Relaxed structures: CrSCl

One point defect at a time was put into CrSCl: S-on-Cl antisite; S interstitial; Cu interstitial. The perfect cell has 24 atoms. Its lattice was held, and the atoms relaxed.

CrSCl (Pmmn), spin-polarized, relaxed in r2SCAN+rVV10:
{"group": "Pmmn", "origin": 2, "cell": {"a": 3.433, "b": 4.764, "c": 7.31}, "sites": [["Cl", "2b", 0.25, 0.75, 0.6388], ["Cr", "2a", 0.25, 0.25, 0.1394], ["S", "2b", 0.25, 0.75, 0.0858]]}

CrSCl (Pmmn), spin-polarized, relaxed in rVV10:
{"group": "Pmmn", "origin": 2, "cell": {"a": 3.475, "b": 4.795, "c": 7.286}, "sites": [["Cl", "2b", 0.25, 0.75, 0.6332], ["Cr", "2a", 0.25, 0.25, 0.1423], ["S", "2b", 0.25, 0.75, 0.0846]]}

A neutral S-on-Cl antisite in CrSCl (Pmmn), 24-atom cell, spin-polarized, relaxed in r2SCAN+rVV10:
{"group": "Fmm2", "cell": {"a": 9.527, "b": 13.733, "c": 14.621}, "sites": [["Cl", "4a", 0, 0, 0.5692], ["Cl", "8c", 0, 0.2497, 0.069], ["Cl", "16e", 0.2496, 0.1245, 0.431], ["Cr", "8b", 0.25, 0.25, 0.32], ["Cr", "8c", 0, 0.1214, 0.1775], ["Cr", "8c", 0, 0.1254, 0.6798], ["Cr", "8d", 0.2499, 0, 0.8198], ["S", "4a", 0, 0, 0.0735], ["S", "4a", 0, 0, 0.2929], ["S", "4a", 0, 0, 0.7922], ["S", "8c", 0, 0.2496, 0.7929], ["S", "16e", 0.2496, 0.1251, 0.2076]]}

A neutral S-on-Cl antisite in CrSCl (Pmmn), 24-atom cell, spin-polarized, relaxed in rVV10:
{"group": "Fmm2", "cell": {"a": 9.589, "b": 13.899, "c": 14.572}, "sites": [["Cl", "4a", 0, 0, 0.5666], ["Cl", "8c", 0, 0.2495, 0.0661], ["Cl", "16e", 0.2497, 0.1244, 0.4338], ["Cr", "8b", 0.25, 0.25, 0.3215], ["Cr", "8c", 0, 0.1204, 0.175], ["Cr", "8c", 0, 0.1256, 0.6784], ["Cr", "8d", 0.2497, 0, 0.8212], ["S", "4a", 0, 0, 0.0719], ["S", "4a", 0, 0, 0.2923], ["S", "4a", 0, 0, 0.7917], ["S", "8c", 0, 0.2497, 0.7924], ["S", "16e", 0.2496, 0.1252, 0.2082]]}

A neutral S interstitial in CrSCl (Pmmn), 24-atom cell, spin-polarized, relaxed in r2SCAN+rVV10:
25
Lattice="-6.8663 4.7636 0 6.8663 4.7636 0 0 -4.7636 -7.3104" pbc="T T T"
S -3.472 2.067 -6.98
S 0.032 -2.41 -6.677
S -0.11 2.354 -6.677
S 3.394 2.369 -6.661
Cr -3.472 -0.132 -6.42
Cr -0.053 0 -6.266
Cr -0.025 4.764 -6.266
Cr 3.394 0.167 -6.003
S -3.472 2.827 -5.171
Cl -1.804 -0.092 -4.721
Cl 1.726 4.671 -4.721
Cl 1.538 0.426 -4.552
Cl -1.616 5.19 -4.552
Cl -0.138 2.409 -2.667
Cl 3.394 2.443 -2.684
Cl 0.06 7.173 -2.667
Cl -3.472 2.175 -2.469
Cr 1.606 2.371 -1.116
Cr -1.684 7.134 -1.116
Cr -1.737 2.305 -0.946
Cr 1.659 7.069 -0.946
S -5.25 4.684 -0.702
S -1.694 4.684 -0.702
S 1.741 4.7 -0.474
S 5.047 4.7 -0.474

A neutral S interstitial in CrSCl (Pmmn), 24-atom cell, spin-polarized, relaxed in rVV10:
25
Lattice="-6.9495 4.7946 0 6.9495 4.7946 0 0 -4.7946 -7.286" pbc="T T T"
S -3.514 2.071 -6.981
S 0.032 -2.426 -6.662
S -0.111 2.369 -6.662
S 3.435 2.385 -6.635
Cr -3.514 -0.138 -6.386
Cr -0.055 0.001 -6.226
Cr -0.024 4.795 -6.226
Cr 3.435 0.171 -5.959
S -3.514 2.847 -5.15
Cl -1.823 -0.093 -4.668
Cl 1.744 4.702 -4.668
Cl 1.553 0.42 -4.497
Cl -1.632 5.215 -4.497
Cl -0.143 2.441 -2.696
Cl 3.435 2.481 -2.721
Cl 0.064 7.235 -2.696
Cl -3.514 2.148 -2.479
Cr 1.625 2.396 -1.139
Cr -1.703 7.191 -1.139
Cr -1.758 2.318 -0.955
Cr 1.679 7.112 -0.955
S -5.314 4.711 -0.699
S -1.715 4.711 -0.699
S 1.76 4.731 -0.463
S 5.111 4.731 -0.463

A neutral Cu interstitial in CrSCl (Pmmn), 24-atom cell, spin-polarized, relaxed in r2SCAN+rVV10:
25
Lattice="-6.8663 4.7636 0 6.8663 4.7636 0 0 -4.7636 -7.3104" pbc="T T T"
S -3.464 2.382 -6.654
S 3.416 2.382 -6.651
S -0.004 -2.382 -6.643
S -0.012 2.382 -6.631
Cr -3.429 -0.014 -6.344
Cr -0.039 0.002 -6.334
Cr 3.437 0.014 -6.344
Cr -0.039 4.761 -6.334
Cl -1.739 -0.003 -4.685
Cu -4.632 2.382 -4.695
Cl -1.739 4.766 -4.685
Cl 1.695 -0.076 -4.633
Cl 1.695 4.84 -4.633
Cl -3.465 2.382 -2.637
Cl -0.012 2.382 -2.639
Cl 3.418 2.382 -2.623
Cl -0.006 7.145 -2.633
Cr -1.71 2.382 -0.981
Cr 1.692 2.382 -1.014
Cr -1.718 7.145 -0.991
Cr 1.687 7.145 -0.966
S -1.729 4.761 -0.678
S 5.137 4.766 -0.678
S -5.169 4.762 -0.649
S 1.698 4.765 -0.649

A neutral Cu interstitial in CrSCl (Pmmn), 24-atom cell, spin-polarized, relaxed in rVV10:
25
Lattice="-6.9495 4.7946 0 6.9495 4.7946 0 0 -4.7946 -7.286" pbc="T T T"
S 0.006 -2.397 -6.63
S -3.508 2.397 -6.647
S -0.015 2.397 -6.621
S 3.465 2.397 -6.632
Cr -3.466 -0.017 -6.301
Cr -0.039 0.008 -6.293
Cr 3.484 0.017 -6.301
Cr -0.039 4.787 -6.293
Cu -4.768 2.397 -4.688
Cl -1.756 -0.005 -4.629
Cl 1.714 -0.042 -4.577
Cl -1.756 4.799 -4.629
Cl 1.714 4.837 -4.577
Cl -0.013 2.397 -2.673
Cl 3.466 2.397 -2.664
Cl -0.008 7.192 -2.66
Cl -3.489 2.397 -2.647
Cr -1.723 2.397 -0.993
Cr 1.716 2.397 -1.043
Cr -1.739 7.192 -1.014
Cr 1.714 7.192 -0.977
S -1.747 4.792 -0.666
S 5.202 4.797 -0.666
S -5.228 4.792 -0.638
S 1.722 4.797 -0.638
